Relaxed structures: P42/mnm TaO2(100) on P42/nmc HfO2(100)

6 cells of TaO2(100) on 5 of HfO2(100), with [010] along [001]; the film is strained by +4.1% and +4.1% in the plane and −6.3% along its normal. The learned potential PET-MAD placed the film on the substrate, for up to three pairs of terminations. DFT then relaxed up to 6 Å on each side of the interface, with the rest of the substrate held and the rest of the film rigid, and the same atoms of each slab alone.

The interface (55 Hf, 170 O and 30 Ta atoms), relaxed in r2SCAN+rVV10:
255
Lattice="0 5.1523 0 -17.8211 0 0 0 0 44.8" pbc="T T F"
O -16.039 0.911 6.89
O -12.475 0.911 6.89
O -8.911 0.911 6.89
O -5.346 0.911 6.89
O -1.782 0.911 6.89
O -16.04 3.343 6.955
O -12.476 3.343 6.955
O -8.912 3.343 6.955
O -5.348 3.343 6.955
O -1.783 3.343 6.955
Hf -14.258 2.046 7.23
Hf -10.693 2.046 7.23
Hf -7.129 2.046 7.23
Hf -3.565 2.046 7.23
Hf -0.001 2.046 7.23
Hf -16.039 4.676 8.494
Hf -12.475 4.676 8.494
Hf -8.91 4.676 8.494
Hf -5.346 4.676 8.494
Hf -1.782 4.676 8.494
O -14.256 0.693 8.742
O -10.692 0.693 8.742
O -7.127 0.693 8.742
O -3.563 0.693 8.742
O 0.001 0.693 8.742
O -14.258 3.313 8.789
O -10.694 3.313 8.789
O -7.129 3.313 8.789
O -3.565 3.313 8.789
O -0.001 3.313 8.789
O -16.041 4.135 10.555
O -12.476 4.135 10.555
O -8.912 4.135 10.555
O -5.348 4.135 10.555
O -1.784 4.135 10.555
O -16.039 1.568 10.711
O -12.474 1.568 10.711
O -8.91 1.568 10.711
O -5.346 1.568 10.711
O -1.782 1.568 10.711
Hf -17.819 2.522 10.721
Hf -14.255 2.522 10.721
Hf -10.691 2.522 10.721
Hf -7.126 2.522 10.721
Hf -3.562 2.522 10.721
Hf -16.039 0 12.394
Hf -12.475 0 12.394
Hf -8.911 0 12.394
Hf -5.346 0 12.394
Hf -1.782 0 12.394
O -14.257 1.038 12.394
O -10.693 1.038 12.394
O -7.128 1.038 12.394
O -3.564 1.038 12.394
O 0 1.038 12.394
O -14.257 3.615 12.394
O -10.693 3.615 12.394
O -7.128 3.615 12.394
O -3.564 3.615 12.394
O 0 3.615 12.394
O -16.039 1.538 14.176
O -12.475 1.538 14.176
O -8.911 1.538 14.176
O -5.346 1.538 14.176
O -1.782 1.538 14.176
Hf -14.257 2.576 14.176
Hf -10.693 2.576 14.176
Hf -7.128 2.576 14.176
Hf -3.564 2.576 14.176
Hf 0 2.576 14.176
O -16.039 4.114 14.176
O -12.475 4.114 14.176
O -8.911 4.114 14.176
O -5.346 4.114 14.176
O -1.782 4.114 14.176
Hf -16.039 0 15.958
Hf -12.475 0 15.958
Hf -8.911 0 15.958
Hf -5.346 0 15.958
Hf -1.782 0 15.958
O -14.257 1.038 15.958
O -10.693 1.038 15.958
O -7.128 1.038 15.958
O -3.564 1.038 15.958
O 0 1.038 15.958
O -14.257 3.615 15.958
O -10.693 3.615 15.958
O -7.128 3.615 15.958
O -3.564 3.615 15.958
O 0 3.615 15.958
O -16.039 1.538 17.741
O -12.475 1.538 17.741
O -8.911 1.538 17.741
O -5.346 1.538 17.741
O -1.782 1.538 17.741
Hf -14.257 2.576 17.741
Hf -10.693 2.576 17.741
Hf -7.128 2.576 17.741
Hf -3.564 2.576 17.741
Hf 0 2.576 17.741
O -16.039 4.114 17.741
O -12.475 4.114 17.741
O -8.911 4.114 17.741
O -5.346 4.114 17.741
O -1.782 4.114 17.741
Hf -16.039 0 19.523
Hf -12.475 0 19.523
Hf -8.911 0 19.523
Hf -5.346 0 19.523
Hf -1.782 0 19.523
O -14.257 1.038 19.523
O -10.693 1.038 19.523
O -7.128 1.038 19.523
O -3.564 1.038 19.523
O 0 1.038 19.523
O -14.257 3.615 19.523
O -10.693 3.615 19.523
O -7.128 3.615 19.523
O -3.564 3.615 19.523
O 0 3.615 19.523
O -12.499 1.649 21.105
O -1.792 1.534 21.165
Hf -14.305 2.528 21.222
Hf -0.012 2.513 21.22
O -16.059 1.516 21.255
O -8.947 1.542 21.339
O -5.299 1.505 21.257
Hf -7.102 2.521 21.254
Hf -3.486 2.537 21.271
Hf -10.783 2.602 21.298
O -16.031 4.096 21.287
O -8.796 4.136 21.34
O -1.772 4.132 21.322
O -5.476 4.043 21.414
O -12.441 4.197 21.358
O -0.051 0.792 22.978
O -14.23 0.873 22.959
O -10.842 1.026 23.002
O -7.112 1.268 23.024
Hf -8.959 0.168 23.07
O -17.706 3.437 23.088
O -14.297 3.521 23.071
O -10.732 3.619 23.145
O -3.641 0.538 23.203
O -2.938 3.074 23.22
Hf -16.036 4.927 23.206
Hf -5.589 5.024 23.236
Hf -12.499 4.924 23.349
Hf -1.751 4.786 23.359
O -7.524 3.94 23.681
O -5.206 3.33 24.249
O -16.054 1.283 24.629
Hf -0.037 2.159 24.632
Hf -14.304 2.257 24.624
O -8.922 1.563 24.677
O -1.787 1.164 24.845
O -12.535 1.26 24.791
Hf -3.724 2.001 24.764
Hf -10.755 2.369 24.767
O -5.485 0.937 25.038
Hf -6.993 2.431 25.011
O -12.783 3.776 25.172
O -15.913 3.936 25.196
O -1.189 3.854 25.254
O -10.093 4.335 25.52
O -17.477 2.378 26.644
O -14.487 2.406 26.644
O -3.075 2.738 26.592
O -8.137 2.994 26.653
O -5.708 3.023 26.739
O -11.175 2.391 26.765
Ta -12.846 3.327 27.194
Ta -1.278 3.365 27.174
Ta -15.982 3.789 27.243
Ta -9.892 4.032 27.367
O -5.671 0.059 27.893
Ta -4.31 3.747 27.94
O -14.269 4.649 27.878
O -17.702 4.653 27.889
O -8.319 5.121 27.909
O -11.722 4.709 28.01
Ta -6.972 3.607 28.141
O -2.462 4.695 28.111
O -1.216 2.014 28.588
O -12.987 2.076 28.645
O -15.947 2.436 28.645
O -9.804 2.586 28.747
O -4.094 1.991 28.88
O -6.984 1.96 29.062
Ta -17.245 0.948 29.376
Ta -14.636 0.933 29.394
Ta -11.368 0.991 29.451
Ta -8.789 1.022 29.529
Ta -2.628 0.843 29.615
Ta -5.406 0.663 29.819
O -7.19 4.713 30.176
O -15.969 4.96 30.53
O -12.989 5.015 30.485
O -1.01 5.042 30.506
O -10.092 4.958 30.568
O -2.545 2.586 30.825
O -17.43 2.422 30.854
O -14.444 2.413 30.882
O -11.497 2.459 30.883
O -3.766 0.215 31.074
O -5.541 2.216 31.136
O -8.511 2.313 31.075
Ta -15.922 3.493 31.847
Ta -12.951 3.493 31.847
Ta -9.981 3.493 31.847
Ta -7.011 3.493 31.847
Ta -4.041 3.493 31.847
Ta -1.071 3.493 31.847
O -17.408 4.498 32.919
O -14.438 4.498 32.919
O -11.468 4.498 32.919
O -8.498 4.498 32.919
O -5.527 4.498 32.919
O -2.557 4.498 32.919
O -15.925 1.982 33.176
O -12.955 1.982 33.176
O -9.985 1.982 33.176
O -7.015 1.982 33.176
O -4.045 1.982 33.176
O -1.075 1.982 33.176
Ta -17.407 0.89 34.16
Ta -14.437 0.89 34.16
Ta -11.467 0.89 34.16
Ta -8.497 0.89 34.16
Ta -5.527 0.89 34.16
Ta -2.557 0.89 34.16
O -15.926 5.02 35.273
O -12.956 5.02 35.273
O -9.986 5.02 35.273
O -7.015 5.02 35.273
O -4.045 5.02 35.273
O -1.075 5.02 35.273
O -17.404 2.306 35.645
O -14.434 2.306 35.645
O -11.464 2.306 35.645
O -8.493 2.306 35.645
O -5.523 2.306 35.645
O -2.553 2.306 35.645
Ta -15.917 3.502 36.425
Ta -12.947 3.502 36.425
Ta -9.977 3.502 36.425
Ta -7.006 3.502 36.425
Ta -4.036 3.502 36.425
Ta -1.066 3.502 36.425
O -17.404 3.849 37.629
O -14.434 3.849 37.629
O -11.464 3.849 37.629
O -8.494 3.849 37.629
O -5.523 3.849 37.629
O -2.553 3.849 37.629

The strained slab of P42/mnm TaO2(100) alone (60 O and 30 Ta atoms), relaxed in r2SCAN+rVV10:
90
Lattice="0 5.1523 0 -17.8211 0 0 0 0 25.6" pbc="T T F"
O -8.489 2.948 6.911
O -5.684 2.93 6.922
O -11.492 2.643 7.162
O -2.68 2.648 7.157
O -17.446 3.033 7.22
O -14.546 3.044 7.219
Ta -9.87 3.243 8.146
Ta -4.298 3.239 8.143
Ta -12.967 3.104 8.247
Ta -1.203 3.105 8.245
Ta -7.094 3.119 8.395
Ta -15.996 3.661 8.54
O -11.488 4.395 8.965
O -2.688 4.396 8.963
O -8.534 4.429 9.11
O -5.638 4.421 9.108
O -14.208 4.344 9.248
O -17.786 4.353 9.238
O -4.162 1.769 9.349
O -13.045 1.65 9.428
O -1.131 1.654 9.428
O -10.013 1.768 9.352
O -7.086 1.601 9.469
O -15.997 2.091 9.527
Ta -17.315 0.668 10.509
Ta -14.681 0.667 10.51
Ta -11.411 0.651 10.508
Ta -2.765 0.651 10.508
Ta -8.744 0.662 10.57
Ta -5.43 0.66 10.568
O -12.992 4.795 11.546
O -7.088 4.783 11.541
O -1.182 4.794 11.542
O -10.1 4.678 11.588
O -4.077 4.678 11.588
O -16 4.778 11.689
O -17.502 2.214 11.793
O -14.491 2.213 11.794
O -11.607 2.21 11.774
O -8.505 2.212 11.801
O -5.665 2.21 11.802
O -2.567 2.211 11.774
Ta -15.995 3.202 12.847
Ta -13.025 3.202 12.847
Ta -10.055 3.202 12.847
Ta -7.085 3.202 12.847
Ta -4.115 3.202 12.847
Ta -1.144 3.202 12.847
O -17.482 4.207 13.919
O -14.512 4.207 13.919
O -11.542 4.207 13.919
O -8.572 4.207 13.919
O -5.601 4.207 13.919
O -2.631 4.207 13.919
O -15.999 1.691 14.177
O -13.029 1.691 14.177
O -10.059 1.691 14.177
O -7.089 1.691 14.177
O -4.119 1.691 14.177
O -1.148 1.691 14.177
Ta -17.481 0.599 15.16
Ta -14.511 0.599 15.16
Ta -11.541 0.599 15.16
Ta -8.571 0.599 15.16
Ta -5.601 0.599 15.16
Ta -2.63 0.599 15.16
O -16 4.729 16.273
O -13.03 4.729 16.273
O -10.059 4.729 16.273
O -7.089 4.729 16.273
O -4.119 4.729 16.273
O -1.149 4.729 16.273
O -17.478 2.015 16.645
O -14.508 2.015 16.645
O -11.537 2.015 16.645
O -8.567 2.015 16.645
O -5.597 2.015 16.645
O -2.627 2.015 16.645
Ta -15.991 3.212 17.425
Ta -13.021 3.212 17.425
Ta -10.051 3.212 17.425
Ta -7.08 3.212 17.425
Ta -4.11 3.212 17.425
Ta -1.14 3.212 17.425
O -17.478 3.559 18.629
O -14.508 3.559 18.629
O -11.538 3.559 18.629
O -8.568 3.559 18.629
O -5.597 3.559 18.629
O -2.627 3.559 18.629
